Relaxed structures from a DFT study of gaseous Hf(NHMe)(OMe)3; name: trimethoxo(methylamido)hafnium

They can include metastable forms and fragments. An ion may have rearranged or come apart. Learned potentials proposed many of the starting structures.

The neutral form of Hf(NHMe)(OMe)3 (4 C, 13 H, 1 Hf, 1 N and 3 O atoms, singlet), relaxed in ωB97X-D3(BJ):
22
pbc="F F F"
Hf 0.268 0.077 -0.009
C -1.869 1.288 1.852
N -0.462 1.274 1.483
H -2.044 0.971 2.897
H -2.432 0.585 1.212
H -2.34 2.279 1.716
H 0.086 1.912 2.044
C 3.469 0.726 -0.558
O 2.124 0.561 -0.226
H 3.932 1.499 0.081
H 4.029 -0.215 -0.417
H 3.581 1.04 -1.611
C -1.552 0.621 -2.741
O -0.791 0.385 -1.599
H -0.92 1 -3.565
H -2.043 -0.306 -3.087
H -2.338 1.371 -2.543
C -0.146 -3.052 1.03
O 0.063 -1.778 0.509
H -0.866 -3.617 0.411
H 0.798 -3.624 1.063
H -0.548 -2.999 2.058

The cation of Hf(NHMe)(OMe)3 (4 C, 13 H, 1 Hf, 1 N and 3 O atoms, charge +1, doublet), relaxed in ωB97X-D3(BJ):
22
pbc="F F F"
Hf 0.281 -0.007 -0.131
C -1.886 1.262 1.995
N -0.549 1.339 1.494
H -1.862 1.072 3.087
H -2.462 0.477 1.49
H -2.387 2.243 1.874
H -0.01 2.073 1.958
C 3.47 0.737 -0.555
O 2.099 0.511 -0.286
H 3.842 1.549 0.088
H 4.049 -0.176 -0.351
H 3.604 1.025 -1.609
C -1.526 0.617 -2.824
O -0.831 0.43 -1.606
H -0.821 0.9 -3.62
H -2.042 -0.312 -3.109
H -2.27 1.419 -2.704
C -0.144 -3.089 0.975
O -0.029 -1.729 0.605
H -0.798 -3.618 0.265
H 0.849 -3.564 0.978
H -0.577 -3.16 1.985

The anion of Hf(NHMe)(OMe)3 (4 C, 13 H, 1 Hf, 1 N and 3 O atoms, charge -1, doublet), relaxed in ωB97X-D3(BJ):
22
pbc="F F F"
Hf 0.283 -0.326 -0.204
C -1.469 0.451 2.381
N -0.435 0.767 1.418
H -1.127 0.539 3.433
H -1.794 -0.592 2.235
H -2.375 1.088 2.283
H -0.091 1.712 1.53
C 2.85 1.699 -0.667
O 1.609 1.097 -0.629
H 2.994 2.393 0.189
H 3.67 0.953 -0.626
H 2.985 2.293 -1.596
C -0.757 0.874 -2.887
O -0.712 -0.135 -1.931
H 0.137 1.528 -2.846
H -0.815 0.448 -3.91
H -1.649 1.522 -2.753
C -0.662 -3.291 0.927
O -0.545 -2.024 0.397
H -1.331 -3.928 0.311
H 0.32 -3.802 0.99
H -1.087 -3.266 1.954

The neutral form of Hf(NHMe)(OMe)2 (3 C, 10 H, 1 Hf, 1 N and 2 O atoms, doublet), relaxed in ωB97X-D3(BJ):
17
pbc="F F F"
Hf 0.037 0.189 0.22
C -2.275 -1.896 -0.25
N -1.694 -0.832 0.56
H -1.63 -2.097 -1.121
H -2.372 -2.845 0.307
H -3.274 -1.631 -0.642
H -2.275 -0.631 1.366
C 1.828 -0.588 -2.47
O 1.016 -0.327 -1.365
H 1.44 -1.449 -3.044
H 2.859 -0.824 -2.154
H 1.866 0.285 -3.145
C 0.91 2.561 2.374
O 0.463 1.547 1.526
H 0.86 3.543 1.872
H 1.955 2.385 2.683
H 0.287 2.61 3.285

The cation of Hf(NHMe)(OMe)2 (3 C, 10 H, 1 Hf, 1 N and 2 O atoms, charge +1, singlet), relaxed in ωB97X-D3(BJ):
17
pbc="F F F"
Hf -0.49 0.44 -0.652
C -2.122 -1.132 1.469
N -1.564 -1.04 0.112
H -1.951 -0.189 2.011
H -3.208 -1.313 1.437
H -1.647 -1.944 2.042
H -1.684 -1.915 -0.39
C 1.589 -0.702 -2.929
O 0.593 -0.212 -2.039
H 1.74 -1.776 -2.75
H 2.533 -0.163 -2.765
H 1.252 -0.548 -3.965
C 1.029 2.128 1.729
O 0.265 1.469 0.727
H 2.08 2.194 1.413
H 0.96 1.563 2.67
H 0.627 3.14 1.881

The anion of Hf(NHMe)(OMe)2 (3 C, 10 H, 1 Hf, 1 N and 2 O atoms, charge -1, singlet), relaxed in ωB97X-D3(BJ):
17
pbc="F F F"
Hf 0.201 0.285 0.177
C -2.157 -1.817 -0.25
N -1.55 -0.751 0.522
H -1.526 -2.04 -1.126
H -2.26 -2.765 0.319
H -3.163 -1.557 -0.639
H -2.102 -0.516 1.338
C 1.754 -0.72 -2.576
O 0.974 -0.438 -1.472
H 1.31 -1.537 -3.182
H 2.774 -1.041 -2.284
H 1.858 0.164 -3.238
C 0.789 2.571 2.502
O 0.366 1.573 1.645
H 0.83 3.554 1.991
H 1.8 2.361 2.905
H 0.102 2.675 3.367
